Relaxed structures from a DFT study of Br on Se's site in free-standing monolayer 1T-ZrSe2

They can include metastable forms and reference structures, such as a clean host or a free molecule. Learned potentials proposed many of the starting structures, and made any amorphous part.

A slab (BrSe127Zr64, charge +1), relaxed in r2SCAN+rVV10:
192
Lattice="30.3431 0 0 -15.1715 26.2779 0 0 0 19" pbc="T T F"
Se 1.884 1.102 7.88
Se 5.706 1.108 7.905
Se 9.492 1.106 7.933
Se 13.278 1.107 7.946
Se 17.065 1.107 7.945
Se 20.851 1.106 7.932
Se 24.637 1.108 7.905
Se 28.46 1.103 7.88
Se 0 4.365 7.881
Se 3.853 4.414 7.872
Se 7.601 4.393 7.942
Se 22.742 4.393 7.942
Se 26.491 4.414 7.872
Se -1.916 7.672 7.905
Se 1.916 7.672 7.905
Se 5.709 7.671 7.942
Se 24.634 7.671 7.942
Se -3.807 10.952 7.933
Se 0 10.954 7.913
Se 3.807 10.952 7.933
Se -5.702 14.23 7.947
Se -1.9 14.233 7.927
Se 1.9 14.233 7.926
Se 5.702 14.23 7.946
Se -7.595 17.509 7.947
Se -3.798 17.515 7.93
Se 0 17.517 7.924
Se 3.798 17.515 7.929
Se 7.595 17.509 7.945
Se -9.487 20.79 7.933
Se -5.692 20.8 7.927
Se -1.898 20.804 7.924
Se 1.898 20.804 7.924
Se 5.692 20.8 7.926
Se 9.487 20.79 7.932
Se 13.279 20.783 7.942
Se 17.065 20.783 7.942
Se 15.172 24.019 7.872
Se -11.381 24.067 7.905
Se -7.582 24.086 7.913
Se -3.791 24.091 7.926
Se 0 24.094 7.929
Se 3.791 24.091 7.926
Se 7.582 24.086 7.912
Se 11.382 24.067 7.904
Se 11.387 4.393 7.962
Se 15.172 4.392 7.971
Se 18.957 4.393 7.962
Se 9.495 7.672 7.975
Se 13.28 7.671 7.99
Se 17.064 7.671 7.99
Se 20.848 7.672 7.975
Se 7.602 10.949 7.962
Se 11.387 10.949 7.99
Se 15.172 10.949 7.998
Se 18.956 10.95 7.99
Se 22.742 10.949 7.963
Se 9.493 14.227 7.971
Se 13.279 14.226 7.99
Se 17.064 14.227 7.99
Se 20.85 14.228 7.972
Se 11.387 17.505 7.961
Se 15.172 17.503 7.975
Se 18.957 17.505 7.963
Zr 2.018 3.355 9.335
Zr 28.326 3.355 9.335
Zr 15.172 26.138 9.335
Zr 0 6.577 9.432
Zr -11.372 26.274 9.432
Zr 11.372 26.274 9.432
Zr 5.746 3.279 9.503
Zr 9.508 3.287 9.51
Zr 13.282 3.284 9.529
Zr 17.061 3.284 9.529
Zr 20.835 3.287 9.51
Zr 24.597 3.28 9.503
Zr -3.817 6.621 9.503
Zr 3.817 6.621 9.503
Zr 7.6 6.578 9.529
Zr 11.386 6.575 9.549
Zr 18.958 6.575 9.549
Zr 22.743 6.578 9.529
Zr -5.704 9.875 9.511
Zr -1.891 9.868 9.475
Zr 1.892 9.868 9.474
Zr 5.704 9.875 9.51
Zr 9.49 9.857 9.549
Zr 20.853 9.857 9.55
Zr -7.589 13.146 9.53
Zr -3.792 13.146 9.498
Zr 3.792 13.145 9.497
Zr 7.589 13.145 9.529
Zr 0 13.15 9.49
Zr -9.478 16.418 9.53
Zr -5.686 16.425 9.505
Zr -1.896 16.427 9.492
Zr 1.897 16.427 9.491
Zr 5.687 16.425 9.504
Zr 9.478 16.418 9.529
Zr 13.276 16.415 9.549
Zr 17.067 16.415 9.549
Zr -11.368 19.685 9.511
Zr -7.58 19.706 9.498
Zr -3.79 19.706 9.491
Zr 0 19.708 9.486
Zr 3.79 19.706 9.491
Zr 7.58 19.706 9.496
Zr 11.368 19.685 9.51
Zr 15.172 19.692 9.529
Zr -13.242 22.947 9.503
Zr 13.242 22.947 9.502
Zr -9.468 22.991 9.475
Zr -5.679 22.987 9.49
Zr -1.893 22.991 9.491
Zr 1.893 22.991 9.491
Zr 5.68 22.987 9.489
Zr 9.468 22.991 9.473
Zr -7.576 26.267 9.474
Zr -3.788 26.274 9.497
Zr 0 26.274 9.504
Zr 3.788 26.274 9.497
Zr 7.576 26.267 9.474
Zr 15.172 6.572 9.557
Zr 13.278 9.856 9.564
Zr 17.066 9.856 9.564
Zr 11.381 13.137 9.557
Zr 15.172 13.136 9.564
Zr 18.962 13.138 9.558
Br 0 2.19 11.016
Se 3.759 2.202 10.994
Se 26.584 2.202 10.994
Se -1.89 5.439 10.994
Se 1.89 5.439 10.994
Se 0 8.737 11.028
Se -13.303 25.206 10.994
Se -9.501 25.194 11.028
Se 9.501 25.194 11.027
Se 13.303 25.206 10.994
Se 7.58 2.176 11.065
Se 11.373 2.179 11.081
Se 15.172 2.178 11.088
Se 18.97 2.179 11.08
Se 22.763 2.176 11.065
Se 5.681 5.469 11.063
Se 9.477 5.463 11.094
Se 13.273 5.463 11.11
Se 17.07 5.463 11.109
Se 20.866 5.463 11.094
Se 24.662 5.469 11.063
Se -3.778 8.761 11.065
Se 3.778 8.761 11.065
Se 7.574 8.761 11.094
Se 11.373 8.756 11.121
Se 15.172 8.755 11.128
Se 18.97 8.756 11.121
Se 22.769 8.76 11.095
Se -5.677 12.045 11.082
Se -1.891 12.037 11.054
Se 1.891 12.038 11.053
Se 5.677 12.045 11.081
Se 9.472 12.048 11.109
Se 13.272 12.046 11.128
Se 17.071 12.046 11.128
Se 20.872 12.047 11.11
Se -7.575 15.335 11.09
Se -3.786 15.33 11.065
Se 0 15.328 11.057
Se 3.787 15.33 11.064
Se 7.576 15.335 11.088
Se 11.37 15.336 11.109
Se 15.171 15.335 11.121
Se 18.973 15.336 11.11
Se -9.475 18.624 11.081
Se -5.685 18.619 11.065
Se -1.894 18.615 11.056
Se 1.895 18.615 11.056
Se 5.685 18.618 11.064
Se 9.475 18.624 11.08
Se 13.268 18.623 11.094
Se 17.075 18.623 11.095
Se -11.37 21.91 11.065
Se -7.588 21.906 11.053
Se -3.793 21.899 11.057
Se 0 21.896 11.056
Se 3.794 21.899 11.056
Se 7.589 21.906 11.052
Se 11.37 21.91 11.064
Se 15.171 21.908 11.062
Se -5.697 25.182 11.053
Se -1.898 25.177 11.064
Se 1.899 25.177 11.064
Se 5.698 25.181 11.053

A slab (BrSe71Zr36, net moment 1 μB), relaxed in rev-vdW-DF2:
108
Lattice="22.6628 0 0 -11.3314 19.6266 0 0 0 19" pbc="T T F"
Se 1.878 1.096 7.892
Se 5.679 1.103 7.911
Se 9.445 1.1 7.927
Se 13.214 1.1 7.921
Se 16.984 1.102 7.899
Se 20.79 1.097 7.888
Se 0.003 4.345 7.887
Se 3.835 4.394 7.869
Se 7.565 4.374 7.941
Se 11.329 4.374 7.935
Se 15.096 4.375 7.93
Se 18.83 4.394 7.86
Se -1.905 7.638 7.899
Se 1.908 7.638 7.904
Se 5.683 7.635 7.939
Se 16.98 7.638 7.93
Se -3.788 10.904 7.921
Se 0.001 10.907 7.899
Se 3.79 10.902 7.924
Se 7.565 10.898 7.938
Se 15.097 10.9 7.934
Se -5.673 14.167 7.927
Se -1.891 14.176 7.915
Se 1.891 14.174 7.913
Se 5.674 14.165 7.924
Se 9.449 14.158 7.939
Se 13.215 14.159 7.941
Se -7.558 17.428 7.911
Se -3.777 17.446 7.907
Se -0.001 17.447 7.915
Se 3.776 17.443 7.9
Se 7.56 17.426 7.904
Se 11.333 17.379 7.87
Se 9.447 7.636 7.961
Se 13.212 7.637 7.956
Se 11.33 10.899 7.96
Zr 2.01 3.345 9.365
Zr 20.649 3.344 9.36
Zr 0 6.55 9.449
Zr 11.332 19.484 9.364
Zr 7.552 19.623 9.45
Zr 3.78 -0.001 9.462
Zr 5.717 3.263 9.526
Zr 9.456 3.272 9.522
Zr 13.204 3.272 9.516
Zr 16.944 3.266 9.514
Zr 7.565 6.548 9.544
Zr 11.332 6.547 9.548
Zr 15.098 6.548 9.535
Zr -3.799 6.592 9.514
Zr 3.801 6.588 9.525
Zr -5.674 9.826 9.516
Zr -1.883 9.824 9.485
Zr 1.884 9.821 9.487
Zr 5.674 9.825 9.523
Zr 13.215 9.811 9.547
Zr -7.547 13.072 9.522
Zr -3.773 13.088 9.5
Zr 0.001 13.088 9.497
Zr 3.773 13.088 9.499
Zr 7.548 13.072 9.522
Zr 11.332 13.071 9.545
Zr -9.41 16.313 9.526
Zr 9.414 16.312 9.525
Zr -5.655 16.358 9.496
Zr -1.884 16.352 9.501
Zr 1.885 16.354 9.497
Zr 5.655 16.356 9.488
Zr -3.771 19.615 9.496
Zr 0.001 19.622 9.5
Zr 3.774 19.618 9.484
Zr 9.447 9.811 9.55
Se 3.746 2.193 11.041
Se 18.915 2.193 11.031
Se -1.884 5.421 11.03
Se 1.881 5.42 11.036
Se -9.47 18.558 11.041
Se 9.466 18.559 11.036
Br 0.001 2.183 11.062
Se 7.553 2.17 11.111
Se 11.334 2.169 11.102
Se 15.113 2.168 11.1
Se 9.443 5.442 11.122
Se 13.224 5.442 11.116
Se 17.002 5.449 11.091
Se 5.66 5.45 11.102
Se -3.764 8.726 11.1
Se 0 8.703 11.061
Se 3.763 8.728 11.107
Se 7.545 8.727 11.123
Se 11.333 8.722 11.14
Se 15.12 8.725 11.116
Se -5.654 11.998 11.101
Se -1.885 11.989 11.079
Se 1.885 11.991 11.08
Se 5.655 12 11.103
Se 9.435 12 11.122
Se 13.228 11.999 11.122
Se -7.544 15.272 11.11
Se -3.776 15.267 11.084
Se 0.001 15.265 11.089
Se 3.778 15.27 11.08
Se 7.543 15.274 11.106
Se 11.33 15.271 11.103
Se -5.682 18.546 11.071
Se -1.89 18.535 11.084
Se 1.895 18.535 11.079
Se 5.682 18.547 11.061

A slab (BrSe127Zr64, net moment 1 μB), relaxed in r2SCAN+rVV10:
192
Lattice="30.3431 0 0 -15.1715 26.2779 0 0 0 19" pbc="T T F"
Se 1.884 1.103 7.917
Se 5.703 1.105 7.932
Se 9.489 1.1 7.949
Se 20.855 1.099 7.946
Se 24.641 1.105 7.931
Se 28.46 1.103 7.918
Se 0 4.365 7.918
Se 3.846 4.41 7.895
Se 22.748 4.388 7.95
Se 26.498 4.41 7.894
Se -1.911 7.671 7.932
Se 1.912 7.671 7.933
Se -3.8 10.952 7.947
Se 0.001 10.953 7.935
Se 3.801 10.952 7.95
Se -1.897 14.234 7.946
Se 1.898 14.234 7.947
Se -3.795 17.518 7.944
Se 0 17.518 7.945
Se 3.795 17.517 7.944
Se -9.483 20.796 7.948
Se -5.69 20.803 7.946
Se -1.897 20.803 7.945
Se 1.897 20.803 7.944
Se 5.69 20.802 7.945
Se 9.484 20.795 7.948
Se 15.172 24.027 7.894
Se -11.381 24.072 7.931
Se -7.582 24.086 7.935
Se -3.792 24.089 7.947
Se 0 24.09 7.944
Se 3.792 24.089 7.945
Se 7.583 24.086 7.934
Se 11.381 24.071 7.932
Se 13.276 1.1 7.955
Se 17.066 1.1 7.953
Se 7.596 4.389 7.954
Se 11.382 4.385 7.957
Se 15.171 4.384 7.963
Se 18.96 4.385 7.953
Se 5.702 7.668 7.954
Se 9.488 7.668 7.967
Se 13.276 7.665 7.969
Se 17.065 7.666 7.967
Se 20.855 7.668 7.962
Se 24.642 7.668 7.95
Se 7.592 10.949 7.957
Se 11.38 10.95 7.969
Se 15.171 10.949 7.965
Se 18.962 10.951 7.967
Se 22.751 10.95 7.953
Se -5.694 14.233 7.953
Se 5.694 14.232 7.955
Se 9.486 14.232 7.964
Se 13.275 14.232 7.968
Se 17.068 14.232 7.967
Se 20.857 14.232 7.962
Se -7.589 17.515 7.954
Se 7.589 17.515 7.954
Se 11.381 17.513 7.955
Se 15.172 17.513 7.965
Se 18.962 17.513 7.955
Se 13.279 20.79 7.953
Se 17.065 20.791 7.953
Zr 2.017 3.356 9.375
Zr 28.325 3.355 9.375
Zr 15.172 26.138 9.374
Zr 3.798 -0.003 9.466
Zr 15.172 -0.002 9.516
Zr 5.744 3.279 9.525
Zr 9.504 3.286 9.519
Zr 13.28 3.285 9.528
Zr 17.062 3.285 9.526
Zr 20.838 3.286 9.515
Zr 24.599 3.28 9.523
Zr -3.816 6.62 9.524
Zr 0 6.577 9.467
Zr 3.817 6.618 9.526
Zr 7.599 6.577 9.534
Zr 11.385 6.574 9.537
Zr 15.172 6.572 9.535
Zr 18.959 6.574 9.532
Zr 22.744 6.577 9.529
Zr -5.702 9.873 9.515
Zr -1.892 9.867 9.5
Zr 1.892 9.865 9.501
Zr 5.702 9.873 9.519
Zr 9.489 9.857 9.537
Zr 13.277 9.856 9.535
Zr 17.066 9.856 9.534
Zr 20.854 9.857 9.532
Zr -7.589 13.144 9.526
Zr -3.792 13.145 9.512
Zr 0 13.148 9.514
Zr 3.792 13.145 9.515
Zr 7.589 13.144 9.529
Zr 11.38 13.138 9.536
Zr 15.171 13.137 9.535
Zr 18.963 13.138 9.535
Zr -9.479 16.419 9.527
Zr -5.688 16.425 9.516
Zr -1.896 16.426 9.511
Zr 1.897 16.427 9.512
Zr 5.688 16.425 9.517
Zr 9.48 16.419 9.528
Zr 13.276 16.416 9.533
Zr 17.067 16.416 9.533
Zr -11.369 19.689 9.518
Zr -7.581 19.706 9.514
Zr -3.79 19.707 9.511
Zr 0 19.708 9.509
Zr 3.791 19.707 9.51
Zr 7.581 19.706 9.513
Zr 11.369 19.689 9.518
Zr 15.172 19.693 9.534
Zr -13.243 22.948 9.524
Zr 13.244 22.948 9.524
Zr -9.47 22.992 9.5
Zr -5.681 22.988 9.513
Zr -1.894 22.992 9.511
Zr 1.894 22.992 9.51
Zr 5.681 22.989 9.512
Zr 9.47 22.991 9.5
Zr -7.577 26.267 9.501
Zr -3.788 26.275 9.514
Zr 3.789 26.275 9.512
Zr 7.578 26.268 9.499
Zr 11.373 26.274 9.466
Se 3.765 2.203 11.027
Se 26.578 2.203 11.027
Se -1.894 5.444 11.027
Se 1.894 5.444 11.028
Se -13.301 25.201 11.027
Se 13.301 25.201 11.027
Br 0 2.19 11.056
Se 7.585 2.181 11.089
Se 11.377 2.184 11.089
Se 15.172 2.185 11.094
Se 18.967 2.185 11.086
Se 22.758 2.182 11.086
Se 5.689 5.474 11.081
Se 9.484 5.469 11.095
Se 13.277 5.471 11.099
Se 17.068 5.471 11.097
Se 20.859 5.469 11.09
Se 24.653 5.475 11.078
Se 0 8.741 11.058
Se -3.786 8.763 11.087
Se 3.785 8.763 11.089
Se 7.582 8.764 11.095
Se 11.38 8.76 11.106
Se 15.172 8.759 11.101
Se 18.965 8.759 11.102
Se 22.761 8.763 11.09
Se -5.684 12.045 11.087
Se -1.895 12.04 11.075
Se 1.894 12.04 11.076
Se 5.684 12.045 11.089
Se 9.48 12.047 11.099
Se 13.275 12.045 11.101
Se 17.069 12.044 11.101
Se 20.864 12.046 11.097
Se -7.581 15.331 11.094
Se -3.79 15.329 11.08
Se 0 15.329 11.081
Se 3.79 15.329 11.081
Se 7.582 15.332 11.095
Se 11.376 15.33 11.098
Se 15.172 15.329 11.102
Se 18.968 15.33 11.097
Se -9.478 18.618 11.088
Se -5.687 18.615 11.08
Se -1.895 18.614 11.077
Se 1.896 18.614 11.077
Se 5.688 18.616 11.08
Se 9.478 18.618 11.088
Se 13.269 18.614 11.093
Se 17.074 18.614 11.093
Se -11.371 21.903 11.088
Se -7.588 21.902 11.075
Se -3.793 21.898 11.081
Se 0 21.897 11.077
Se 3.794 21.899 11.08
Se 7.588 21.902 11.075
Se 11.372 21.903 11.088
Se 15.172 21.899 11.08
Se -9.498 25.192 11.057
Se -5.694 25.183 11.076
Se -1.897 25.18 11.081
Se 1.898 25.181 11.079
Se 5.694 25.184 11.074
Se 9.498 25.193 11.057
